Relaxed structures: Fm-3m NaCl(100) on I-42d MgGeP2(001)

2 cells of NaCl(100) on 1 of MgGeP2(001), with [010] along [100]; the film is strained by +3.5% and +3.5% in the plane and −1.2% along its normal. The learned potential PET-MAD placed the film on the substrate, for up to three pairs of terminations. DFT then relaxed up to 6 Å on each side of the interface, with the rest of the substrate held and the rest of the film rigid, and the same atoms of each slab alone.

The interface (14 Cl, 7 Ge, 7 Mg, 14 Na and 14 P atoms), relaxed in r2SCAN+rVV10:
56
Lattice="5.7457 0 0 0 5.7457 0 0 0 50.4" pbc="T T F"
P 1.785 5.027 6.677
Mg 2.581 3.058 7.968
Ge 0.434 5.415 8.32
P 4.481 4.212 9.356
P 1.267 1.479 9.46
Mg 2.942 0.008 10.705
Ge 5.731 2.866 10.818
P 4.308 1.596 12.118
P 1.465 4.161 12.069
Mg 0 0 13.419
Ge 2.873 2.873 13.419
P 1.61 1.436 14.742
P 4.136 4.309 14.742
Ge 2.873 0 16.066
Mg 0 2.873 16.066
P 4.309 1.263 17.389
P 1.436 4.483 17.389
Ge 0 0 18.713
Mg 2.873 2.873 18.713
P 4.458 4.323 20.028
P 1.332 1.375 20.067
Ge 5.737 2.847 21.277
Mg 2.914 5.701 21.537
P 4.247 1.771 22.679
P 1.195 4.164 22.851
Ge 3.513 3.655 23.879
Mg 0.257 0.539 24.074
P 1.44 2.823 24.548
Cl 0.301 0.16 26.654
Na 3.224 0.037 27.032
Na 0.396 3.06 27.15
Cl 3.386 2.917 27.36
Na 0.399 0.124 29.894
Cl 3.275 0.085 29.874
Cl 0.445 2.992 29.916
Na 3.308 2.962 29.972
Cl 0.423 0.102 32.669
Na 3.296 0.102 32.669
Na 0.423 2.975 32.669
Cl 3.296 2.975 32.669
Na 0.423 0.102 35.411
Cl 3.296 0.102 35.411
Cl 0.423 2.975 35.411
Na 3.296 2.975 35.411
Cl 0.423 0.102 38.152
Na 3.296 0.102 38.152
Na 0.423 2.975 38.152
Cl 3.296 2.975 38.152
Na 0.438 0.109 40.916
Cl 3.297 0.101 40.886
Cl 0.424 2.974 40.886
Na 3.311 2.982 40.916
Na 3.302 0.104 43.59
Na 0.429 2.977 43.59
Cl 0.427 0.101 43.69
Cl 3.3 2.974 43.69

The strained slab of Fm-3m NaCl(100) alone (14 Cl and 14 Na atoms), relaxed in r2SCAN+rVV10:
28
Lattice="5.7457 0 0 0 5.7457 0 0 0 30.24" pbc="T T F"
Cl 0.444 0.084 6.84
Cl 3.316 2.957 6.84
Na 3.317 0.085 6.94
Na 0.444 2.958 6.94
Na 0.443 0.084 9.617
Cl 3.314 0.084 9.647
Cl 0.442 2.957 9.647
Na 3.315 2.957 9.617
Cl 0.44 0.084 12.379
Na 3.313 0.084 12.379
Na 0.44 2.957 12.379
Cl 3.313 2.957 12.379
Na 0.44 0.084 15.121
Cl 3.313 0.084 15.121
Cl 0.44 2.957 15.121
Na 3.313 2.957 15.121
Cl 0.44 0.084 17.862
Na 3.313 0.084 17.862
Na 0.44 2.957 17.862
Cl 3.313 2.957 17.862
Na 0.455 0.092 20.626
Cl 3.314 0.083 20.596
Cl 0.441 2.956 20.596
Na 3.328 2.965 20.626
Na 3.319 0.086 23.3
Na 0.446 2.959 23.3
Cl 0.444 0.084 23.4
Cl 3.317 2.956 23.4
